Relaxed structures: Pm-3m HfRu(110) on Fm-3m Al(110)

3 cells of HfRu(110) on 4 of Al(110), with [1-11] along [1-10]; the film is strained by +0.9% and +0.9% in the plane and −0.6% along its normal. The learned potential PET-MAD placed the film on the substrate, for up to three pairs of terminations. DFT then relaxed up to 6 Å on each side of the interface, with the rest of the substrate held and the rest of the film rigid, and the same atoms of each slab alone.

The interface (36 Al, 18 Hf and 18 Ru atoms), relaxed in r2SCAN+rVV10:
72
Lattice="5.6254 0 0 0 7.9555 0 0 0 38.4" pbc="T T F"
Al 0 0.001 6.797
Al 2.812 0.001 6.797
Al 0 3.978 6.797
Al 2.812 3.978 6.797
Al 1.406 1.988 8.116
Al 4.218 1.988 8.116
Al 1.406 5.965 8.116
Al 4.218 5.965 8.116
Al 0.001 3.976 9.589
Al 2.814 3.976 9.589
Al 0.001 7.954 9.589
Al 2.814 7.954 9.589
Al 1.407 1.987 10.959
Al 4.22 1.987 10.959
Al 1.407 5.965 10.959
Al 4.22 5.965 10.959
Al 0 0 12.399
Al 2.813 0 12.399
Al 0 3.978 12.399
Al 2.813 3.978 12.399
Al 1.404 1.992 13.764
Al 4.217 1.996 13.798
Al 1.403 5.969 13.847
Al 4.222 5.963 13.825
Al 0.015 4.141 15.312
Al 2.811 7.785 15.294
Al 2.889 4.568 15.817
Al 5.533 7.262 15.879
Al 1.44 1.973 16.32
Al 4.26 1.968 16.387
Al 1.461 5.94 17.841
Al 2.99 0.459 18.005
Al 5.544 3.458 18.021
Al 0.3 0.534 18.334
Al 2.602 3.407 18.326
Al 4.271 5.944 18.264
Ru 1.435 1.986 20.315
Hf 4.247 1.978 20.306
Ru 3.335 4.648 20.395
Hf 0.525 4.666 20.378
Hf 2.343 7.255 20.376
Ru 5.154 7.274 20.402
Hf 0.489 0.673 22.615
Ru 3.307 0.663 22.606
Hf 2.379 3.294 22.614
Ru 5.184 3.304 22.605
Ru 1.434 5.961 22.63
Hf 4.245 5.961 22.648
Ru 1.433 1.984 24.872
Hf 4.246 1.984 24.89
Hf 0.499 4.63 24.893
Ru 3.309 4.632 24.879
Hf 2.368 7.293 24.893
Ru 5.183 7.291 24.879
Hf 0.496 0.658 27.138
Ru 3.309 0.658 27.138
Hf 2.371 3.31 27.138
Ru 5.184 3.31 27.138
Ru 1.434 5.961 27.138
Hf 4.246 5.961 27.138
Ru 1.435 1.982 29.412
Ru 3.31 4.634 29.412
Ru 5.185 7.286 29.412
Hf 4.25 1.986 29.455
Hf 0.5 4.637 29.455
Hf 2.375 7.289 29.455
Ru 3.317 0.654 31.511
Ru 5.192 3.306 31.511
Ru 1.442 5.958 31.511
Hf 0.5 0.662 31.721
Hf 2.375 3.314 31.721
Hf 4.25 5.966 31.721

The strained slab of Pm-3m HfRu(110) alone (18 Hf and 18 Ru atoms), relaxed in r2SCAN+rVV10:
36
Lattice="5.6254 0 0 0 7.9555 0 0 0 25.6" pbc="T T F"
Hf 4.242 1.993 7.147
Hf 0.488 4.648 7.149
Hf 2.364 7.3 7.146
Ru 1.437 1.99 7.316
Ru 3.311 4.643 7.316
Ru 5.184 7.297 7.316
Hf 0.492 0.669 9.39
Ru 3.304 0.669 9.431
Hf 2.367 3.321 9.39
Ru 5.179 3.321 9.431
Ru 1.428 5.973 9.431
Hf 4.241 5.973 9.39
Ru 1.429 1.996 11.695
Hf 4.241 1.995 11.677
Hf 0.491 4.647 11.677
Ru 3.304 4.647 11.695
Hf 2.366 7.299 11.677
Ru 5.179 7.299 11.695
Hf 0.492 0.669 13.93
Ru 3.304 0.669 13.93
Hf 2.367 3.321 13.93
Ru 5.179 3.321 13.93
Ru 1.429 5.973 13.93
Hf 4.242 5.973 13.93
Ru 1.431 1.993 16.204
Hf 4.246 1.997 16.247
Hf 0.496 4.649 16.247
Ru 3.306 4.645 16.204
Hf 2.371 7.301 16.247
Ru 5.181 7.297 16.204
Ru 3.313 0.666 18.304
Ru 5.188 3.318 18.304
Ru 1.438 5.969 18.304
Hf 0.496 0.674 18.514
Hf 2.371 3.326 18.514
Hf 4.246 5.977 18.514
